Relaxed structures from a DFT study of these cases:
- an inhibitor layer of 3-hexyne (bound by hexyne → C6H9* + ½ H2) on bare Pt(111)
- a full inhibitor layer of 3-hexyne (bound by hexyne → C6H9* + ½ H2) on bare Pt(111)

They can include metastable forms and reference structures, such as a clean host or a free molecule. Learned potentials proposed many of the starting structures, and made any amorphous part.

A slab (C24H36Pt100), relaxed in r2SCAN+rVV10 with the first 50 atoms held:
160
Lattice="13.878 0 0 -6.939 12.0187 0 0 0 25" pbc="T T F"
Pt 0 1.602 6
Pt 2.776 1.602 6
Pt 5.551 1.602 6
Pt 8.327 1.602 6
Pt 11.102 1.602 6
Pt -1.388 4.006 6
Pt 1.388 4.006 6
Pt 4.163 4.006 6
Pt 6.939 4.006 6
Pt 9.715 4.006 6
Pt -2.776 6.41 6
Pt 0 6.41 6
Pt 2.776 6.41 6
Pt 5.551 6.41 6
Pt 8.327 6.41 6
Pt -4.163 8.814 6
Pt -1.388 8.814 6
Pt 1.388 8.814 6
Pt 4.163 8.814 6
Pt 6.939 8.814 6
Pt -5.551 11.217 6
Pt -2.776 11.217 6
Pt 0 11.217 6
Pt 2.776 11.217 6
Pt 5.551 11.217 6
Pt 1.388 0.801 8.266
Pt 4.163 0.801 8.266
Pt 6.939 0.801 8.266
Pt 9.715 0.801 8.266
Pt 12.49 0.801 8.266
Pt 0 3.205 8.266
Pt 2.776 3.205 8.266
Pt 5.551 3.205 8.266
Pt 8.327 3.205 8.266
Pt 11.102 3.205 8.266
Pt -1.388 5.609 8.266
Pt 1.388 5.609 8.266
Pt 4.163 5.609 8.266
Pt 6.939 5.609 8.266
Pt 9.715 5.609 8.266
Pt -2.776 8.012 8.266
Pt 0 8.012 8.266
Pt 2.776 8.012 8.266
Pt 5.551 8.012 8.266
Pt 8.327 8.012 8.266
Pt -4.163 10.416 8.266
Pt -1.388 10.416 8.266
Pt 1.388 10.416 8.266
Pt 4.163 10.416 8.266
Pt 6.939 10.416 8.266
Pt 1.374 2.438 10.506
Pt 4.129 2.416 10.507
Pt 6.904 2.384 10.481
Pt 9.676 2.44 10.492
Pt -1.401 2.466 10.5
Pt 5.485 4.822 10.508
Pt 8.301 4.821 10.508
Pt 11.084 4.835 10.536
Pt 2.751 4.867 10.543
Pt -1.372 7.194 10.534
Pt 6.922 7.23 10.501
Pt -2.809 9.641 10.493
Pt -0.002 9.607 10.518
Pt 2.748 9.62 10.549
Pt 8.306 9.613 10.544
Pt -1.449 12.007 10.523
Pt 4.186 12.017 10.498
Pt 2.723 0.038 10.559
Pt 0.039 4.815 10.617
Pt -4.124 7.226 10.584
Pt 4.097 7.274 10.569
Pt 5.543 9.601 10.555
Pt 1.422 11.997 10.556
Pt 6.948 11.972 10.615
Pt 1.351 7.219 10.652
Pt -0.109 1.658 12.729
Pt 11.016 1.682 12.693
Pt -1.471 8.911 12.723
Pt 2.677 1.647 12.845
Pt 8.214 1.644 12.777
Pt 5.494 1.657 12.791
Pt 6.841 4.029 12.76
Pt 4.127 4.063 12.83
Pt 5.487 6.435 12.757
Pt 8.208 6.396 12.772
Pt -4.273 8.786 12.823
Pt -0.091 11.299 12.765
Pt -1.497 4.027 12.883
Pt 9.55 3.989 12.892
Pt -2.925 6.473 12.927
Pt 6.824 8.781 12.946
Pt 4.074 8.87 12.905
Pt -2.804 11.298 12.889
Pt 2.668 11.337 12.914
Pt 5.541 11.303 12.893
Pt 1.277 4.1 12.965
Pt -0.07 6.514 12.996
Pt 2.732 6.518 13.011
Pt 1.258 8.885 12.976
Pt -5.638 11.271 13.04
C 2.927 3.918 14.421
C -2.097 5.143 14.435
C -4.726 9.884 14.432
C 3.56 10.076 14.44
C 4.289 11.263 14.445
C 2.188 2.744 14.46
C -1.403 6.357 14.5
C -3.888 10.992 14.531
C 9.599 3.934 14.955
C 6.968 8.73 15.008
C 1.277 9.219 15.016
C 3.009 6.342 15.051
H 11.547 1.208 15.22
H 0.589 10.051 15.187
H 9.499 2.889 15.253
H 8.713 4.476 15.289
H 3.873 6.95 15.321
H 6.763 7.709 15.336
H -0.553 2.862 15.358
H -1.153 8.277 15.407
H 6.166 9.381 15.356
H 1.193 1.189 15.523
C 10.885 4.568 15.493
C 3.185 4.898 15.518
H 2.109 6.778 15.48
H 0.882 8.33 15.5
C 8.332 9.227 15.505
C 2.669 9.574 15.532
C 11.328 0.204 15.6
H 3.727 0.681 15.619
C 1.477 2.229 15.688
C -1.487 7.278 15.689
H 4.218 4.734 15.846
H -1.479 10.922 15.795
C -3.508 11.669 15.813
H 8.921 8.378 15.877
H 11.468 3.822 16.047
H -2.545 7.381 15.964
H 3.145 8.701 15.985
H 10.357 0.26 16.107
C 0.237 3.019 16.095
H 0.427 4.092 16.137
H 6.443 11.743 16.061
H 10.638 5.363 16.209
H -5.679 9.919 16.349
H 2.594 10.333 16.322
H 2.537 4.683 16.378
H 2.208 2.242 16.507
C -2.344 10.915 16.463
H -4.366 11.68 16.495
H 0.343 6.552 16.615
C 5.482 11.794 16.578
H -2.611 9.876 16.664
C -0.696 6.751 16.886
H 5.271 10.809 17.002
H -0.115 2.685 17.075
H -1.121 5.817 17.258
H 12.503 0.49 17.399
H -2.065 11.39 17.405
H -0.703 7.479 17.699
